Relaxed structures: amorphous Hf55Nb30Ta15 oxide

A learned potential made each cell by melting and quenching, and DFT then relaxed it at 0 K.

A cell of the glass, with its volume free (Hf17Nb9O69Ta5), relaxed in r2SCAN+rVV10:
100
Lattice="10.9873 0 0 0 10.9873 0 0 0 10.9873" pbc="T T T"
O 10.322 4.845 0.386
O 1.023 9.029 0.366
O 7.802 5.16 0.502
Hf 5.607 10.21 0.494
O 3.953 9.057 0.633
O 10.891 0.74 0.729
Hf 9.309 6.466 0.875
O 2.568 6.574 0.864
Nb 6.256 4.406 1.065
Hf 1.129 5.104 1.069
O 9.33 9.57 1.233
O 0.851 2.964 1.312
O 3.798 3.752 1.484
O 5.397 6.008 1.452
O 5.254 0.742 1.781
O 6.411 9.175 2.062
O 10.92 6.533 2.246
O 8.168 7.384 2.258
Ta 0.544 1.36 2.444
O 6.489 3.49 2.652
Hf 6.148 7.294 2.794
Nb 8.369 9.43 2.793
O 7.928 0.237 2.914
O 1.639 4.659 3.071
O 2.341 1.801 3.158
O 0.752 10.656 3.216
Hf 6.289 1.315 3.302
Nb 3.184 3.607 3.271
O 9.441 4.592 3.408
O 10.226 1.905 3.696
O 4.663 2.465 4.079
O 6.929 5.921 4.094
Nb 10.915 5.965 4.134
O 4.642 7.66 4.116
O 4.278 4.969 4.167
O 9.646 9.462 4.207
O 3.39 10.088 4.317
O 7.084 8.525 4.425
O 7.555 2.549 4.619
Ta 9.31 3.322 4.729
O 5.59 0.21 4.823
Hf 6.174 4.164 4.796
O 1.571 6.661 4.752
Hf 3.418 0.882 4.939
O 9.589 6.822 5.045
Ta 0.069 10.459 5.06
O 0.056 4.299 5.261
Hf 3.444 6.513 5.329
Hf 5.036 9.305 5.295
O 2.554 3.234 5.379
O 1.214 1.047 5.509
Hf 7.572 7.057 5.766
O 8.205 4.544 6.026
O 1.001 9.226 5.973
O 5.853 5.797 6.334
Nb 1.102 2.907 6.45
O 5.373 3.259 6.447
O 3.584 8.22 6.4
O 9.844 0.031 6.486
O 9.964 2.581 6.626
O 3.596 0.105 6.798
O 6.296 8.411 6.785
O 3.406 5.497 7.089
O 0.963 6.866 7.514
O 8.676 7.759 7.544
Hf 2.026 8.658 7.634
O 1.16 4.35 7.722
Nb 5.129 4.567 7.702
Hf 8.634 3.905 7.941
O 1.631 1.937 8.003
O 6.327 10.907 7.991
Ta 9.599 0.949 8.115
O 7.858 1.948 8.183
Hf 7.242 9.174 8.415
Nb 10.292 7.195 8.543
Hf 3.141 0.651 8.648
O 6.802 4.528 8.56
O 9.62 5.442 8.585
O 4.502 2.421 8.68
O 0.149 8.943 8.703
Nb 2.104 5.546 8.798
O 8.834 10.4 8.997
O 9.965 2.722 9.144
O 3.017 7.382 9.059
Nb 6.238 1.328 9.232
O 2.546 9.832 9.163
O 0.062 0.487 9.298
O 3.975 4.85 9.381
O 4.682 0.32 9.966
O 0.838 6.426 9.952
O 6.428 8.872 10.1
O 1.828 4.084 10.274
O 9.53 7.762 10.3
Hf 0.548 2.279 10.352
O 2.46 1.585 10.451
Hf 3.721 3.137 10.508
Hf 10.435 9.856 10.528
O 7.075 0.642 10.673
O 5.791 3.106 10.752
Ta 2.58 8.136 10.839

A cell of the glass, with its volume free (Hf17Nb10O69Ta4), relaxed in r2SCAN+rVV10:
100
Lattice="10.8687 0 0 0 10.8687 0 0 0 10.8687" pbc="T T T"
Hf 0.098 6.838 0.082
Nb 4.632 8.357 0.153
O 6.841 1.631 0.458
Nb 8.899 1.112 0.584
O 10.082 2.724 0.608
O 9.202 7.822 0.571
O 2.944 9.068 0.81
O 4.032 2.275 0.994
Hf 6.117 3.38 1.187
O 5.289 10.294 1.229
O 10.143 10.801 1.153
O 7.944 4.166 1.346
Hf 3.246 0.238 1.418
O 10.603 5.574 1.638
O 0.738 8.134 1.567
Nb 2.981 4.226 1.703
O 2.565 6.016 1.945
O 1.311 3.501 2.037
Nb 9.716 4.067 2.03
O 4.798 7.829 1.977
Hf 9.802 9.003 2.14
O 4.842 4.608 2.359
O 7.785 9.636 2.474
O 1.701 0.919 2.568
O 8.375 1.352 2.604
Hf 2.643 7.961 2.627
Nb 6.07 9.157 2.915
O 6.366 2.906 3.181
O 3.437 9.82 3.196
O 6.78 7.454 3.291
O 10.363 2.877 3.491
O 9.596 7.49 3.523
O 3.164 3.172 3.563
O 5.767 0.348 3.698
Ta 1.439 2.283 3.757
O 8.958 4.797 3.772
O 10.596 9.913 3.856
Ta 7.275 1.506 4.08
O 1.277 7.647 4.162
Nb 4.995 4.098 4.409
Hf 8.044 6.573 4.486
O 3.655 7.191 4.452
O 6.411 5.151 4.938
O 5.646 9.133 4.898
Hf 4.068 10.736 4.904
O 0.733 4.681 4.983
O 2.373 0.978 5.057
Nb 10.633 8.533 5.063
Nb 9.917 3.894 5.323
O 8.412 2.503 5.376
Hf 2.041 6.174 5.397
O 0.366 2.25 5.543
O 5.496 2.597 5.463
O 3.66 4.848 5.462
O 8.724 8.415 5.576
O 7.561 0.203 5.763
O 8.871 5.436 6.122
O 6.756 7.238 6.176
Hf 4.621 7.578 6.208
O 3.381 9.352 6.181
O 0.553 9.557 6.446
O 0.387 6.982 6.473
Ta 7.192 9.293 6.475
O 4.705 0.615 6.662
Hf 0.958 0.668 6.67
O 2.849 6.906 7.109
Hf 7.226 5.502 7.346
Hf 8.444 1.693 7.407
O 10.093 0.727 7.535
O 9.76 3.479 7.45
O 5.518 9.009 7.487
Hf 5.358 2.277 7.565
O 6.989 3.493 7.629
O 5.209 5.895 7.732
O 2.366 1.009 8.009
O 8.175 9.405 8.007
Hf 3.732 10.304 8.03
Nb 1.146 7.733 8.144
O 6.803 0.914 8.305
O 3.874 3.541 8.254
O 2.145 9.185 8.59
O 7.834 6.544 8.85
O 1.071 3.02 9.249
O 10.396 8.018 9.191
O 4.633 1.302 9.282
Ta 4.372 5.119 9.289
Nb 10.202 3.468 9.353
O 8.882 2.046 9.51
O 1.555 6.554 9.532
Hf 8.329 8.27 9.658
Hf 2.862 2.223 9.807
O 4.481 9.83 9.782
O 10.051 5.167 9.992
O 4.11 6.813 10.135
Hf 6.218 0.067 10.175
O 5.744 4.419 10.269
O 8.193 10.498 10.414
O 6.489 8.623 10.476
O 3.033 4.275 10.607
O 2.188 0.669 10.732

A cell of the glass, with its volume free (Hf17Nb9O69Ta5), relaxed in r2SCAN+rVV10:
100
Lattice="10.9847 0 0 0 10.9847 0 0 0 10.9847" pbc="T T T"
O 7.449 9.331 0.092
O 4.384 4.801 0.209
O 4.103 0.969 0.32
O 6.491 1.281 0.273
O 3.718 9.283 0.283
Hf 5.516 10.28 0.394
Nb 4.991 2.815 0.64
Hf 2.059 1.081 0.714
O 9.087 3.965 0.909
O 2.595 7.141 0.871
O 0.211 8.566 0.884
O 0.859 5.082 1.038
Nb 9.884 10.337 0.975
Nb 10.84 3.52 1.123
O 3.091 3.018 1.221
Hf 7.538 7.659 1.331
O 8.903 0.838 1.513
O 6.634 3.444 1.495
Hf 2.797 5.144 1.512
O 5.581 8.375 1.457
O 0.496 0.148 1.779
O 6.419 5.958 2.125
Nb 3.737 8.227 2.067
O 8.994 9.013 2.071
O 9.093 6.419 2.208
Hf 7.243 1.528 2.341
O 6.113 10.726 2.334
Hf 7.972 4.692 2.457
O 2.549 9.523 2.6
O 5.122 2.127 2.74
Hf 10.657 7.672 2.669
O 10.965 2.854 2.818
O 3.925 6.322 2.757
O 2.478 1.174 2.872
O 2.638 4.187 3.338
O 8.306 2.962 3.534
O 1.208 6.702 3.491
Nb 3.526 2.609 3.581
O 7.099 7.831 3.583
O 0.067 9.383 3.7
Ta 5.522 6.34 3.839
Ta 1.31 10.72 3.759
O 4.673 8.346 3.895
Hf 6.284 9.684 4.037
O 7.664 0.387 4.121
O 5.186 4.608 4.482
O 7.452 5.559 4.453
O 10.531 4.808 4.565
Hf 10.069 2.907 4.703
O 9.934 7.404 4.716
O 0.343 1.102 4.831
Ta 8.172 7.359 5.213
O 2.447 10.427 5.197
Ta 0.768 6.079 5.29
O 3.508 2.136 5.383
O 5.509 10.889 5.454
O 7.591 9.122 5.651
O 5.604 6.802 5.889
Nb 7.401 0.836 5.969
O 6.597 2.453 5.995
O 2.104 4.982 5.962
O 1.386 7.871 6.04
O 9.228 1.426 6.118
Hf 6.548 4.554 6.247
O 8.632 3.895 6.316
Hf 3.814 0.17 6.529
O 0.201 3.035 6.594
O 8.016 6.352 6.744
Nb 0.243 0.859 6.926
Hf 2.672 3.366 6.986
O 10.724 6.309 7.002
O 4.6 4.122 7.068
O 10.878 10 7.084
O 2.069 1.23 7.306
O 4.187 9.296 7.312
Nb 5.139 7.751 7.524
Nb 0.23 8.075 7.483
O 7.577 0.045 7.731
O 4.765 1.299 7.829
Ta 9.468 3.198 7.87
O 6.513 5.183 8.297
O 10.429 1.532 8.446
O 6.718 8.01 8.461
O 9.316 8.061 8.486
O 7.884 2.512 8.578
O 4.118 6.754 8.654
O 2.725 3.975 8.824
Hf 8.247 6.238 8.808
O 1.366 7.977 8.926
Hf 6.299 1.368 9.045
O 9.564 4.71 8.954
Hf 4.538 4.775 9.045
Hf 7.994 9.546 9.134
O 5.996 10.402 9.452
O 5.359 3.027 9.767
O 9.624 10.352 10.135
O 1.639 10.661 10.384
O 7.824 6.629 10.673
Hf 1.818 8.75 10.677
O 0.681 2.316 10.955

A cell of the glass, with its volume free (Hf17Nb9O69Ta5), relaxed in r2SCAN+rVV10:
100
Lattice="11.0744 0 0 0 11.0744 0 0 0 11.0744" pbc="T T T"
O 0.132 5.955 0.003
O 7.381 1.977 0.124
O 3.913 4.258 0.15
Nb 11 0.089 0.301
O 9.61 10.126 0.26
O 2.746 6.932 0.585
O 7.034 9.878 0.582
O 9.001 7.329 0.898
O 9.56 4.26 1.113
Hf 6.153 0.494 1.173
O 1.16 3.312 1.246
Nb 3.071 2.824 1.339
Nb 4.157 5.917 1.285
Hf 8.92 2.363 1.485
Nb 1.826 8.554 1.494
O 1.284 10.399 1.466
O 4.58 1.668 1.636
Nb 8.149 8.799 1.617
Hf 10.244 6.078 1.967
O 10.478 1.023 2.138
O 0.553 7.615 2.355
O 7.375 1.424 2.513
O 3.708 4.35 2.531
O 3.367 8.67 2.492
O 2.403 1.746 2.838
O 6.824 8.277 2.787
O 9.247 9.777 2.751
O 5.32 10.634 2.808
O 4.92 6.496 2.927
Hf 0.409 2.853 3.146
O 0.338 4.968 3.302
O 9.321 2.859 3.406
O 8.99 6.447 3.454
Hf 5.071 8.769 3.634
Hf 4.192 1.077 3.745
O 5.286 2.847 3.883
Ta 10.132 11.036 3.926
O 7.154 4.419 4.192
Hf 4.949 4.839 4.336
Hf 7.347 2.4 4.385
O 0.215 1.358 4.635
O 1.639 3.381 4.575
O 3.553 10.308 4.669
O 8.543 0.432 4.757
O 10.861 9.628 4.817
O 3.129 5.567 5.008
Ta 1.293 5.26 5.139
Ta 8.256 5.831 5.068
O 6.243 6.396 5.239
O 5.907 1.005 5.325
O 0.279 6.838 5.424
O 4.349 8.053 5.433
O 6.495 9.5 5.359
O 3.269 1.653 5.489
O 9.704 4.686 5.602
O 8.527 7.567 6.057
Hf 1.43 2.275 6.262
O 7.958 2.318 6.34
O 5.174 3.875 6.33
Hf 10.484 8.314 6.341
Nb 3.244 9.44 6.316
Hf 7.436 10.939 6.39
Hf 6.199 7.881 6.573
O 1.617 8.794 6.609
O 1.132 4.331 6.741
O 1.048 0.3 6.945
Hf 4.698 1.907 6.858
O 7.682 5.124 6.926
O 9.453 10.213 7.031
O 10.639 2.255 7.347
Hf 9.149 3.745 7.312
O 3.934 10.92 7.578
O 4.447 8.525 7.742
O 6.243 0.791 7.79
O 2.869 2.495 7.79
Ta 10.556 0.442 7.919
Hf 6.039 4.664 7.98
O 6.811 9.483 7.976
O 6.039 6.692 8.277
O 10.679 7.718 8.307
O 8.669 1.041 8.746
O 5.245 2.804 8.782
O 4.152 5.13 8.792
Nb 5.247 10.174 8.838
O 7.575 3.598 8.894
O 2.377 7.046 8.908
O 10.023 4.446 8.957
Ta 7.064 1.823 9.316
Nb 3.223 3.506 9.387
Hf 4.356 7.14 9.378
O 0.392 0.102 9.53
O 1.59 4.264 9.596
Nb 0.727 7.171 9.661
O 5.661 0.497 10.163
O 4.595 9.064 10.173
O 2.913 2.061 10.639
Hf 10.914 3.948 10.577
O 0.979 8.667 10.701
O 10.249 1.982 10.965
O 5.356 6.465 11.072

A cell of the glass, with its volume free (Hf17Nb10O69Ta4), relaxed in r2SCAN+rVV10:
100
Lattice="10.8421 0 0 0 10.8421 0 0 0 10.8421" pbc="T T T"
O 7.751 4.066 0.011
O 4.598 7.073 0.341
O 2.361 8.818 0.406
O 7.054 0.803 0.478
Hf 1.364 4.849 0.465
O 10.049 0.108 0.631
Hf 0.348 9.277 0.583
O 7.138 6.75 0.708
O 3.276 4.792 0.914
O 9.428 8.17 1.03
O 4.695 1.326 1.223
O 4.605 9.663 1.27
O 1.616 0.138 1.378
Hf 0.422 1.759 1.403
Nb 9.028 4.201 1.351
O 0.955 6.543 1.469
Hf 4.093 3.203 1.832
O 7.189 9.263 1.795
O 0.131 3.882 1.877
O 5.811 4.533 1.932
Ta 6.058 10.798 1.945
O 8.715 2.535 2.255
O 2.24 2.608 2.435
Hf 2.869 9.871 2.536
O 8.282 5.451 2.564
O 0.734 8.886 2.556
Hf 7.74 7.53 2.76
O 3.218 7.912 2.939
O 5.893 6.849 3.135
Ta 1.714 6.879 3.152
O 6.854 0.949 3.385
O 10.767 1.796 3.444
O 4.518 10.763 3.453
O 2.284 5.177 3.611
Ta 6.356 4.848 3.725
O 4.797 3.373 3.808
Nb 8.773 1.704 4.034
Hf 1.03 3.519 3.958
O 9.308 7.849 4.055
O 9.173 10.724 4.064
Hf 10.611 9.378 4.292
O 7.517 3.541 4.442
O 10.509 4.891 4.505
O 1.849 10.008 4.488
O 6.513 9.206 4.589
O 7.479 6.339 4.779
O 0.894 7.55 4.764
Hf 5.762 0.189 5.052
Hf 5.591 7.544 5.092
O 5.177 5.414 5.211
Hf 9.388 6.153 5.415
O 2.144 3.097 5.477
O 3.798 8.288 5.523
O 9.485 2.483 5.634
Hf 4.03 3.486 5.663
O 7.311 1.269 5.829
O 4.237 1.395 5.93
Nb 2.139 8.829 6.069
O 0.012 9.47 6.398
Nb 7.853 2.967 6.648
O 5.992 3.54 6.731
O 8.419 4.871 6.886
O 3.568 5.038 6.977
O 5.319 10.25 6.992
O 10.005 7.062 7.066
O 1.735 7.25 7.096
O 6.041 7.368 7.052
O 8.172 9.232 7.114
O 2.514 10.047 7.383
Hf 5.706 5.453 7.498
Ta 3.677 0.746 7.723
Nb 9.95 8.693 7.914
O 2.064 1.749 8.022
Nb 6.701 9.651 8.149
O 10.624 3.855 8.294
Nb 2.788 6.246 8.275
O 4.642 2.194 8.413
O 8.178 2.767 8.497
O 10.265 0.844 8.626
O 6.921 0.564 8.835
O 3.546 7.94 8.802
Nb 0.521 2.343 8.958
Hf 8.846 4.758 9.122
O 6.879 5.361 9.08
O 4.482 5.573 9.115
O 8.838 7.008 9.243
O 0.234 8.769 9.396
O 1.59 5.582 9.456
O 8.618 9.649 9.498
O 4.25 10.731 9.472
O 6.232 8.689 9.732
Hf 8.758 0.881 9.994
Hf 5.427 1.52 10.123
Nb 4.065 8.632 10.483
O 1.481 2.757 10.613
Nb 8.081 8.018 10.57
O 9.884 2.45 10.653
O 5.092 3.361 10.721
O 10.038 5.119 10.753
Hf 5.654 5.314 10.807

A cell of the glass, with its volume free (Hf17Nb9O69Ta5), relaxed in r2SCAN+rVV10:
100
Lattice="10.9645 0 0 0 10.9645 0 0 0 10.9645" pbc="T T T"
O 3.434 3.436 0.048
O 6.806 8.377 0.099
O 8.171 2.148 0.156
O 4.931 1.353 0.257
Hf 1.476 2.451 0.26
O 3.146 10.025 0.324
Ta 9.65 1.302 0.849
O 3.841 6.841 0.92
O 8.751 5.002 1.097
Hf 8.223 7.049 1.114
O 8.804 9.108 1.116
O 0.883 0.643 1.236
O 5.856 3.829 1.226
O 10.56 2.918 1.338
Hf 10.81 4.952 1.541
O 1.692 5.949 1.466
O 6.232 6.437 1.71
Hf 4.363 2.694 1.873
O 6.165 10.28 1.869
O 2.2 3.135 2.017
O 1.24 8.676 2.042
Nb 2.175 10.386 1.959
O 10.11 6.884 2.088
O 8.816 0.55 2.345
O 3.42 0.784 2.561
Hf 2.854 7.379 2.644
O 3.713 9.206 2.803
Ta 7.939 9.832 2.816
O 7.673 7.808 3.028
O 5.709 1.798 3.201
O 0.387 4.724 3.412
Nb 10.755 7.972 3.506
O 0.416 2.144 3.699
O 3.854 3.602 3.714
Ta 6.222 6.485 3.68
Hf 4.995 10.803 3.695
O 4.394 6.686 3.772
O 9.682 9.43 3.769
Nb 1.74 3.427 3.861
O 6.516 4.731 4.115
O 1.386 10.334 4.147
O 1.648 7.622 4.314
O 6.818 10.14 4.288
Hf 5.501 3.028 4.818
O 10.245 6.915 4.923
Hf 0.611 0.88 5.235
O 2.294 2.075 5.311
O 3.855 9.94 5.337
O 9.558 1.096 5.386
O 6.676 7.371 5.381
O 5.09 1.044 5.507
O 1.856 4.629 5.508
Hf 2.029 9.117 5.857
O 7.044 2.832 6.116
Hf 0.503 5.997 6.317
Nb 8.795 2.402 6.434
O 4.516 4.03 6.423
O 9.846 3.92 6.584
O 0.706 10.395 6.709
O 1.529 7.504 6.914
Hf 2.367 3.284 6.992
Nb 4.497 10.937 7.011
Nb 6.161 7.792 7.091
O 5.922 9.652 7.104
O 0.72 2.019 7.431
O 4.63 6.775 7.355
O 3.731 1.728 7.564
O 9.881 6.407 7.611
O 3.117 9.66 7.633
O 6.891 5.661 7.668
O 1.033 4.655 7.883
Ta 5.118 4.88 8.016
O 9.134 1.811 8.154
O 9.387 9.761 8.358
O 7.456 7.978 8.49
Hf 10.804 0.223 8.563
Hf 10.557 3.489 8.643
O 3.384 3.963 8.656
Nb 8.518 6.265 8.757
O 4.858 0.253 9.018
O 5.9 3.498 9.217
O 8.888 4.444 9.346
Nb 4.167 2.115 9.523
Hf 2.62 8.959 9.5
O 1.039 10.032 9.509
O 4.535 5.8 9.707
O 2.009 7.127 9.727
O 2.469 1.449 9.794
O 4.691 8.566 9.901
O 10.875 1.948 9.955
Nb 8.533 9.395 9.979
O 7.171 10.625 9.955
O 9.214 7.367 10.209
O 7.042 5.947 10.377
O 9.754 10.842 10.528
O 0.81 4.36 10.556
Hf 2.59 5.519 10.618
Hf 7.297 3.92 10.924
Ta 5.445 7.022 10.886
Hf 5.445 10.322 10.882
